Relaxed structures from a DFT study of interstitial H in amorphous In-Ga-Zn oxide (In:Ga:Zn = 3:2:1)

They can include metastable forms and reference structures, such as a clean host or a free molecule. Learned potentials proposed many of the starting structures, and made any amorphous part.

A periodic cell (Ga24HIn36O102Zn12, charge -1), relaxed in r2SCAN:
175
Lattice="13.0773 0 0 0 13.0773 0 0 0 13.0773" pbc="T T T"
In 1.572 0.615 0.002
O 7.267 1.097 0.048
In 1.056 3.909 0.295
O 5.316 6.733 0.481
In 10.561 9.368 0.535
O 0.886 10.442 0.513
Ga 11.784 1.289 0.671
In 8.735 12.77 0.828
In 8.94 5.131 0.916
O 12.557 8.19 0.915
O 2.923 4.793 1.025
O 3.19 8.919 1.041
O 2.807 12.391 1.169
O 13.057 0.152 1.422
O 1.867 2.19 1.355
O 7.647 11.106 1.355
O 4.86 1.408 1.49
Zn 7.702 8.441 1.522
Ga 1.251 8.752 1.54
In 6.768 2.412 1.677
O 5.379 4.015 1.809
O 10.906 10.875 2.011
O 11.324 2.426 2.062
O 0.22 4.572 2.095
O 10.45 5.84 2.121
In 12.39 6.454 2.221
O 7.843 6.571 2.153
In 3.585 2.914 2.328
O 8.473 3.559 2.282
O 6.069 9.212 2.346
In 12.912 11.303 2.253
O 1.386 7.04 2.35
O 9.534 8.642 2.444
Zn 4.186 12.88 2.429
In 5.939 5.904 2.49
O 9.055 0.621 2.599
Ga 2.658 5.753 2.601
Ga 4.319 8.623 2.584
Ga 9.674 2.309 2.859
Zn 1.266 0.803 2.962
O 4.155 6.825 3.097
O 0.801 9.619 3.116
Ga 6.809 10.849 3.138
Ga 12.565 3.314 3.159
O 5.822 12.438 3.303
Ga 10.024 10.099 3.491
O 3.121 1.012 3.644
O 6.636 2.179 3.821
O 2.879 4.308 3.821
In 9.509 6.846 3.76
O 3.672 9.511 4.048
O 8.592 11.126 3.986
O 0.647 12.18 3.976
O 0.517 2.16 4.101
O 11.855 6.998 4.229
O 6.239 5.093 4.404
Zn 9.301 13.014 4.429
Zn 2.036 10.61 4.538
Ga 6.177 0.608 4.638
O 11.631 3.959 4.557
Zn 12.86 8.669 4.59
O 9.39 2.25 4.665
In 7.794 3.741 4.774
O 11.214 9.748 4.83
O 6.301 10.373 4.983
Zn 1.749 3.351 5.085
O 9.145 5.347 5.168
O 11.052 0.041 5.306
Ga 3.095 0.499 5.439
O 8.763 8.24 5.373
Ga 4.865 9.377 5.484
In 4.78 5.784 5.625
Ga 12.949 12.897 5.591
O 5.714 7.699 5.665
O 3.266 11.735 5.736
O 7.648 13.069 5.671
H 1.46 0.155 5.886
O 4.865 0.991 5.871
In 11.061 2.311 5.888
In 11.968 5.487 5.884
O 1.101 9.445 5.864
Zn 7.804 10.973 5.962
O 2.947 6.443 6.07
O 2.49 2.072 6.496
Ga 7.325 7.959 6.503
In 10.349 8.95 6.578
O 0.753 3.928 6.726
Zn 2.378 8.124 6.743
O 0.303 6.689 6.773
O 12.619 1.325 6.863
O 7.98 3.321 6.899
O 12.674 11.682 7.024
O 3.915 9.418 7.103
O 9.397 10.851 7.087
O 10.951 3.928 7.225
Zn 1.76 5.459 7.248
O 10.82 6.914 7.229
O 4.949 4.384 7.251
In 9.354 5.286 7.34
In 7.889 1.158 7.386
Ga 0.52 10.15 7.506
Ga 3.535 11.314 7.507
O 9.94 1.239 7.624
In 4.247 2.248 7.572
Ga 0.907 2.269 7.608
O 7.704 6.511 7.638
In 10.826 12.412 7.584
O 7.139 9.372 7.7
O 11.929 9.249 8.004
Zn 6.637 3.708 8.156
Ga 12.554 7.445 8.23
O 6.107 1.682 8.35
O 1.269 8.523 8.395
O 3.683 0.241 8.503
O 1.939 11.088 8.525
O 5.094 11.253 8.514
O 7.594 12.663 8.874
O 2.392 5.917 8.965
Ga 5.563 12.969 9.026
In 10.373 2.71 9.105
O 5.349 7.219 9.066
In 5.433 9.297 9.125
In 8.391 10.651 9.068
In 4.349 5.287 9.206
O 1.013 1.51 9.326
O 3.662 3.238 9.312
Ga 7.029 6.579 9.345
O 9.665 4.799 9.46
O 10.451 11.594 9.539
O 6.493 4.788 9.709
O 9.565 9.002 9.748
O 12.522 6.67 9.917
Zn 11.3 9.828 9.878
In 2.095 12.807 9.881
O 12.165 3.403 9.976
O 8.467 2.472 10.094
In 2.078 9.241 10.14
O 11.109 0.961 10.334
O 6.966 9.904 10.484
Ga 12.751 1.765 10.695
O 5.822 0.182 10.803
In 11.37 5.116 10.849
In 1.644 5.6 10.812
O 13.029 9.537 10.774
In 7.778 0.774 10.915
O 7.965 6.723 10.885
O 4.075 9.114 10.89
Ga 3.321 2.658 10.982
In 8.198 4.396 11.03
O 3.905 5.655 11.308
Ga 9.002 8.162 11.264
O 2.152 11.057 11.278
Ga 10.565 12.475 11.281
O 0.373 12.866 11.426
O 3.022 0.851 11.524
O 1.835 3.612 11.454
O 1.829 7.631 11.668
O 8.643 12.104 11.72
In 12.745 7.683 11.897
Ga 0.177 11.026 11.933
O 4.782 2.796 12.071
O 10.65 7.835 12.121
O 9.942 4.627 12.25
O 13.061 5.523 12.245
O 11.348 10.978 12.188
In 3.929 7.546 12.272
In 6.999 10.691 12.389
In 5.038 0.679 12.624
O 12.911 2.174 12.567
In 5.082 4.7 12.837
O 8.426 9.066 12.834
O 10.419 0.465 12.947
O 7.231 4.381 12.885
O 5.176 11.566 12.936
In 3.274 10.781 13.007

A periodic cell (Ga24HIn36O102Zn12, charge -1), relaxed in HSE06:
175
Lattice="13.0773 0 0 0 13.0773 0 0 0 13.0773" pbc="T T T"
In 1.574 0.61 0.001
O 7.252 1.12 0.062
In 1.047 3.901 0.287
O 5.297 6.733 0.48
In 10.562 9.369 0.536
O 0.874 10.441 0.517
Ga 11.79 1.283 0.674
In 8.715 12.81 0.823
In 8.943 5.13 0.911
O 12.57 8.166 0.904
O 2.901 4.787 1.031
O 3.186 8.934 1.033
O 2.819 12.393 1.15
O 1.859 2.187 1.338
O 7.641 11.146 1.342
O 13.063 0.145 1.418
O 4.847 1.421 1.492
Zn 7.694 8.419 1.522
Ga 1.247 8.745 1.537
In 6.748 2.409 1.698
O 5.381 4.019 1.791
O 10.934 10.829 2.017
O 11.321 2.415 2.066
O 0.167 4.571 2.051
O 10.435 5.862 2.119
O 8.473 3.535 2.225
In 12.381 6.456 2.224
O 7.823 6.551 2.161
In 12.921 11.3 2.249
In 3.562 2.937 2.286
O 6.068 9.231 2.327
O 1.38 7.034 2.355
O 9.519 8.631 2.448
Zn 4.177 12.901 2.439
In 5.927 5.888 2.506
O 9.073 0.616 2.601
Ga 2.659 5.759 2.597
Ga 4.322 8.632 2.568
Ga 9.666 2.31 2.849
Zn 1.253 0.801 2.973
O 4.157 6.836 3.07
O 0.805 9.618 3.109
Ga 6.81 10.859 3.127
Ga 12.552 3.324 3.151
O 5.819 12.442 3.311
Ga 10.021 10.082 3.488
O 3.107 1.008 3.647
O 6.667 2.175 3.825
O 2.857 4.297 3.79
In 9.499 6.84 3.76
O 3.687 9.515 4.039
O 8.598 11.122 3.97
O 0.623 12.173 3.975
O 0.511 2.176 4.081
O 11.86 6.992 4.226
O 6.207 5.065 4.414
Zn 9.307 13.012 4.423
Zn 2.038 10.602 4.55
Ga 6.181 0.612 4.641
O 11.658 3.972 4.571
Zn 12.857 8.677 4.577
O 9.406 2.284 4.654
In 7.785 3.738 4.799
O 11.203 9.733 4.83
O 6.311 10.364 4.973
Zn 1.753 3.332 5.082
O 9.115 5.351 5.161
O 11.038 0.042 5.327
Ga 3.103 0.501 5.439
O 8.77 8.238 5.386
Ga 4.877 9.369 5.472
Ga 12.934 12.891 5.597
In 4.809 5.79 5.677
O 5.731 7.697 5.671
O 7.653 13.076 5.668
O 3.248 11.748 5.755
H 1.438 0.172 5.87
O 4.869 1 5.865
In 11.058 2.325 5.889
In 11.979 5.497 5.885
O 1.093 9.443 5.872
Zn 7.816 10.979 5.94
O 2.973 6.437 6.097
O 2.501 2.048 6.508
Ga 7.335 7.967 6.516
In 10.354 8.951 6.575
O 0.786 3.911 6.737
Zn 2.377 8.123 6.749
O 0.305 6.671 6.798
O 12.608 1.336 6.851
O 7.976 3.307 6.901
O 12.659 11.683 7.033
O 3.916 9.419 7.075
O 9.395 10.842 7.088
O 10.947 3.936 7.213
O 10.823 6.917 7.207
O 4.951 4.38 7.273
In 9.365 5.291 7.33
Zn 1.77 5.453 7.266
In 7.887 1.146 7.386
Ga 0.517 10.155 7.511
Ga 3.528 11.287 7.511
O 9.93 1.233 7.638
Ga 0.908 2.249 7.6
In 4.243 2.229 7.594
O 7.722 6.511 7.633
In 10.813 12.407 7.582
O 7.136 9.364 7.723
O 11.927 9.246 8.003
Zn 6.633 3.684 8.168
Ga 12.549 7.45 8.233
O 6.112 1.67 8.336
O 1.269 8.531 8.406
O 3.695 0.243 8.527
O 1.932 11.096 8.526
O 5.061 11.235 8.55
O 7.574 12.653 8.868
O 2.403 5.887 8.991
Ga 5.56 12.954 9.038
In 10.364 2.698 9.107
O 5.365 7.218 9.061
In 8.386 10.652 9.066
In 4.365 5.284 9.216
In 5.448 9.293 9.155
O 1.009 1.492 9.321
O 3.704 3.232 9.334
Ga 7.04 6.577 9.332
O 9.675 4.784 9.443
O 10.435 11.602 9.533
O 6.513 4.793 9.706
O 9.555 9.024 9.762
O 12.473 6.692 9.916
Zn 11.296 9.839 9.883
In 2.107 12.804 9.89
O 12.147 3.379 9.97
O 8.482 2.477 10.126
In 2.068 9.232 10.153
O 11.109 0.95 10.346
O 6.965 9.934 10.495
Ga 12.749 1.747 10.69
O 5.817 0.232 10.802
In 11.387 5.1 10.824
In 1.684 5.593 10.839
O 13.031 9.531 10.787
In 7.764 0.793 10.918
O 7.984 6.741 10.86
O 4.065 9.08 10.873
Ga 3.334 2.659 10.997
In 8.224 4.421 11.018
O 3.927 5.655 11.313
Ga 9.006 8.175 11.271
O 2.164 11.041 11.28
Ga 10.553 12.476 11.285
O 0.398 12.854 11.431
O 3.025 0.854 11.532
O 1.85 3.611 11.465
O 1.831 7.62 11.669
O 8.63 12.141 11.722
In 12.741 7.668 11.889
Ga 0.176 11.022 11.938
O 4.777 2.804 12.102
O 10.656 7.878 12.126
O 9.952 4.686 12.235
O 13.074 5.514 12.205
O 11.345 10.983 12.176
In 3.93 7.542 12.269
In 7.011 10.705 12.396
In 5.036 0.684 12.631
O 12.908 2.162 12.559
In 5.123 4.711 12.822
O 8.419 9.072 12.841
O 7.249 4.434 12.851
O 5.176 11.57 12.898
O 10.421 0.455 12.964
In 3.279 10.789 13.004

A periodic cell (Ga24HIn36O102Zn12, charge -1), relaxed in r2SCAN:
175
Lattice="13.0773 0 0 0 13.0773 0 0 0 13.0773" pbc="T T T"
In 1.59 0.607 0.018
O 7.268 1.08 0.015
In 3.221 10.73 0.047
In 1.06 3.917 0.285
In 10.578 9.399 0.563
O 0.839 10.467 0.561
Ga 11.781 1.295 0.657
O 5.368 6.678 0.654
H 4.442 6.937 0.783
In 8.686 12.692 0.798
In 8.969 5.13 0.894
O 12.585 8.198 0.953
O 2.954 4.833 1.076
O 1.914 2.217 1.323
O 3.125 9.002 1.263
O 7.586 11.037 1.345
O 2.725 12.379 1.269
O 4.868 1.434 1.43
O 13.062 0.193 1.457
Zn 7.703 8.475 1.531
Ga 1.25 8.764 1.606
In 6.794 2.373 1.67
O 5.427 4.007 1.833
O 11.34 2.421 2.068
O 0.249 4.593 2.087
O 10.477 5.793 2.125
O 10.902 10.924 2.06
In 12.399 6.465 2.203
O 7.872 6.574 2.16
In 3.614 2.944 2.328
O 8.486 3.552 2.257
In 12.914 11.356 2.272
Zn 4.252 12.873 2.325
O 9.555 8.655 2.428
O 6.064 9.167 2.445
O 1.372 7.066 2.503
O 8.966 0.621 2.561
In 6.003 5.862 2.617
Ga 2.647 5.771 2.664
Ga 4.292 8.659 2.685
Ga 9.675 2.28 2.82
Zn 1.325 0.844 2.92
Ga 12.592 3.327 3.141
O 4.176 6.823 3.149
Ga 6.795 10.829 3.15
O 0.752 9.689 3.164
O 5.844 12.454 3.287
Ga 10.005 10.105 3.501
O 3.196 1.037 3.572
In 9.517 6.84 3.72
O 6.663 2.197 3.82
O 2.964 4.335 3.898
O 0.633 2.227 4.029
O 8.552 11.097 3.999
O 3.635 9.544 4.142
O 0.67 12.291 4.074
O 11.819 7.032 4.213
Zn 9.243 12.976 4.374
O 6.289 5.103 4.518
Ga 6.259 0.608 4.615
O 9.439 2.247 4.635
O 11.72 3.939 4.587
Zn 12.813 8.691 4.591
Zn 1.989 10.586 4.572
In 7.858 3.732 4.768
O 11.188 9.792 4.856
O 6.243 10.414 4.994
Zn 1.771 3.361 5.131
O 9.234 5.323 5.159
Ga 3.271 0.521 5.311
O 8.746 8.21 5.281
O 10.925 13.051 5.319
Ga 4.865 9.365 5.51
Ga 12.746 12.781 5.521
In 4.668 5.73 5.583
O 5.645 7.665 5.699
O 7.683 13.07 5.683
In 11.877 5.547 5.831
O 2.869 11.91 5.824
O 4.959 0.956 5.868
In 11.085 2.311 5.892
O 1.055 9.419 5.879
Zn 7.718 10.97 6.039
O 2.907 6.415 6.218
O 2.479 1.818 6.424
Ga 7.325 7.878 6.401
O 12.777 1.266 6.587
In 10.279 8.953 6.56
Zn 2.337 8.12 6.784
O 8.034 3.308 6.891
O 0.954 3.825 6.853
O 0.245 6.566 6.855
O 12.671 11.705 7.039
O 3.864 9.501 7.081
O 9.365 10.845 7.115
O 11.01 3.914 7.232
O 4.919 4.335 7.223
O 10.755 6.936 7.197
In 7.956 1.17 7.388
In 9.375 5.239 7.353
Zn 1.716 5.447 7.476
Ga 0.489 10.14 7.52
Ga 3.489 11.457 7.515
O 10.035 1.246 7.62
Ga 0.951 2.14 7.596
In 4.211 2.201 7.565
O 7.704 6.466 7.572
O 7.206 9.332 7.559
In 10.782 12.358 7.635
O 11.868 9.264 7.963
O 5.304 11.427 8.007
Zn 6.625 3.684 8.086
Ga 12.479 7.447 8.233
O 6.109 1.675 8.288
O 1.175 8.508 8.38
O 1.911 11.089 8.541
O 3.667 0.184 8.567
In 5.433 9.427 8.758
O 7.705 12.714 8.876
Ga 5.631 12.97 8.949
In 10.373 2.702 9.142
O 2.471 5.982 9.12
In 8.416 10.656 9.118
In 4.409 5.273 9.192
O 5.47 7.291 9.247
O 0.959 1.404 9.298
O 3.643 3.221 9.279
Ga 7.137 6.564 9.302
O 9.677 4.783 9.454
O 6.547 4.779 9.633
O 10.454 11.545 9.571
O 9.533 8.959 9.779
O 12.309 6.783 9.935
Zn 11.28 9.763 9.855
O 12.169 3.336 10.004
In 2.089 12.752 9.951
O 8.46 2.446 10.089
In 2.02 9.244 10.126
O 4.038 9.322 10.302
O 6.844 10.028 10.329
O 11.069 0.908 10.353
O 5.83 0.134 10.739
Ga 12.722 1.676 10.705
O 12.984 9.607 10.747
In 7.801 0.72 10.902
In 11.463 5.092 10.861
O 7.966 6.708 10.91
Ga 3.35 2.66 10.966
In 8.217 4.367 11.019
In 2.004 5.82 11.113
O 4.209 5.852 11.326
Ga 9.067 8.103 11.316
Ga 10.534 12.434 11.323
O 2.133 11.052 11.369
O 3.015 0.881 11.53
O 2.018 3.762 11.527
In 5.106 7.903 11.508
O 0.361 12.885 11.455
O 1.782 7.803 11.71
O 8.637 12.049 11.725
In 12.757 7.709 11.885
O 4.862 2.802 11.992
Ga 0.168 11.026 11.965
O 9.976 4.609 12.229
O 0.06 5.552 12.244
O 10.676 7.82 12.206
O 11.346 10.993 12.265
In 6.81 10.507 12.377
In 5.068 0.682 12.562
O 12.932 2.18 12.561
O 8.434 9.053 12.824
O 7.241 4.443 12.865
In 5.092 4.671 12.859
O 10.397 0.462 12.979
O 5.094 11.62 12.978

A periodic cell (Ga24HIn36O102Zn12, charge -1), relaxed in HSE06:
175
Lattice="13.0773 0 0 0 13.0773 0 0 0 13.0773" pbc="T T T"
In 1.581 0.627 0.014
O 7.239 1.092 0.017
In 3.154 10.759 0.079
In 1.062 3.932 0.279
In 10.576 9.411 0.561
O 0.835 10.466 0.555
Ga 11.782 1.303 0.658
O 5.385 6.636 0.675
In 8.644 12.695 0.737
H 4.46 6.874 0.806
In 8.981 5.108 0.901
O 12.614 8.17 0.951
O 2.935 4.839 1.092
O 1.907 2.23 1.305
O 3.11 9.02 1.273
O 7.531 11.063 1.296
O 2.684 12.401 1.293
O 13.058 0.194 1.449
O 4.848 1.429 1.429
Zn 7.712 8.416 1.55
Ga 1.249 8.746 1.629
In 6.773 2.339 1.691
O 5.433 3.987 1.81
O 0.186 4.59 2.043
O 11.324 2.409 2.075
O 10.465 5.808 2.129
O 10.942 10.865 2.072
O 8.48 3.506 2.202
O 7.862 6.53 2.197
In 12.389 6.467 2.217
In 3.596 2.962 2.293
In 12.931 11.362 2.261
Zn 4.229 12.891 2.343
O 9.553 8.631 2.436
O 6.066 9.171 2.418
O 8.959 0.581 2.534
O 1.366 7.055 2.536
In 5.992 5.823 2.631
Ga 2.653 5.775 2.676
Ga 4.299 8.658 2.672
Ga 9.651 2.24 2.797
Zn 1.318 0.849 2.916
Ga 12.563 3.338 3.131
O 4.186 6.827 3.124
Ga 6.798 10.83 3.127
O 0.754 9.697 3.163
O 5.825 12.441 3.299
Ga 10.008 10.076 3.503
O 3.183 1.052 3.583
In 9.515 6.821 3.734
O 6.694 2.171 3.823
O 2.948 4.321 3.873
O 0.619 2.244 3.998
O 8.554 11.077 3.967
O 3.653 9.534 4.138
O 0.647 12.294 4.068
O 11.824 7.019 4.222
Zn 9.236 12.949 4.353
O 6.243 5.043 4.519
Ga 6.254 0.592 4.62
O 9.45 2.255 4.613
O 11.737 3.956 4.601
Zn 12.809 8.698 4.589
Zn 2.001 10.574 4.58
In 7.847 3.712 4.786
O 11.174 9.771 4.869
O 6.261 10.388 4.975
Zn 1.764 3.345 5.114
O 9.185 5.313 5.157
Ga 3.274 0.527 5.316
O 8.759 8.195 5.303
O 10.903 13.036 5.332
Ga 4.881 9.355 5.506
Ga 12.725 12.779 5.512
In 4.703 5.735 5.642
O 5.666 7.655 5.701
O 7.682 13.059 5.68
In 11.908 5.547 5.848
O 2.877 11.915 5.822
O 4.957 0.969 5.862
In 11.072 2.322 5.886
O 1.055 9.418 5.885
Zn 7.709 10.956 6.053
O 2.932 6.421 6.221
O 2.488 1.814 6.438
Ga 7.335 7.883 6.418
O 12.771 1.278 6.551
In 10.278 8.952 6.574
O 0.974 3.817 6.849
Zn 2.352 8.129 6.797
O 8.029 3.291 6.891
O 0.255 6.553 6.885
O 12.659 11.708 7.03
O 3.88 9.505 7.07
O 9.354 10.831 7.138
O 11.003 3.917 7.214
O 10.766 6.933 7.181
O 4.929 4.341 7.257
In 9.386 5.245 7.342
In 7.958 1.162 7.372
Zn 1.743 5.441 7.473
Ga 0.486 10.148 7.516
Ga 3.484 11.452 7.514
O 10.033 1.244 7.623
Ga 0.943 2.132 7.579
In 4.205 2.198 7.584
O 7.727 6.474 7.584
O 7.192 9.336 7.562
In 10.766 12.35 7.608
O 11.87 9.262 7.963
O 5.287 11.432 8.021
Zn 6.633 3.661 8.114
Ga 12.487 7.455 8.239
O 6.11 1.667 8.259
O 1.175 8.521 8.384
O 1.904 11.106 8.534
O 3.663 0.188 8.574
In 5.453 9.445 8.777
O 7.692 12.732 8.865
Ga 5.627 12.976 8.95
In 10.372 2.695 9.143
O 2.503 5.945 9.129
In 4.44 5.272 9.222
In 8.428 10.71 9.181
O 0.957 1.404 9.284
O 3.7 3.217 9.309
Ga 7.157 6.572 9.309
O 5.5 7.3 9.277
O 9.698 4.771 9.434
O 6.571 4.79 9.642
O 10.478 11.578 9.552
O 9.524 9.011 9.81
O 12.281 6.801 9.937
Zn 11.284 9.792 9.856
O 12.166 3.34 9.988
In 2.092 12.761 9.954
O 8.472 2.463 10.105
In 2.007 9.258 10.127
O 4.014 9.288 10.252
O 6.83 10.104 10.343
O 11.083 0.936 10.365
O 5.814 0.211 10.724
Ga 12.733 1.691 10.698
In 11.484 5.089 10.842
O 12.985 9.611 10.758
In 7.784 0.745 10.888
O 8.03 6.715 10.884
Ga 3.363 2.665 10.987
In 8.263 4.394 11.008
In 2.026 5.821 11.11
O 4.229 5.87 11.343
Ga 9.083 8.124 11.331
Ga 10.543 12.471 11.322
O 2.133 11.054 11.364
O 3.009 0.89 11.537
O 2.035 3.775 11.534
In 5.071 7.923 11.509
O 0.379 12.891 11.455
O 1.783 7.796 11.68
O 8.684 12.127 11.668
In 12.77 7.706 11.882
O 4.855 2.808 12.028
Ga 0.162 11.036 11.962
O 10.001 4.66 12.222
O 0.081 5.554 12.204
O 10.704 7.877 12.206
O 11.348 11.016 12.259
In 6.643 10.329 12.443
In 5.066 0.673 12.565
O 12.933 2.185 12.556
O 7.277 4.489 12.829
In 5.156 4.674 12.837
O 8.44 9.035 12.852
O 10.398 0.467 13.002
O 5.023 11.623 12.958
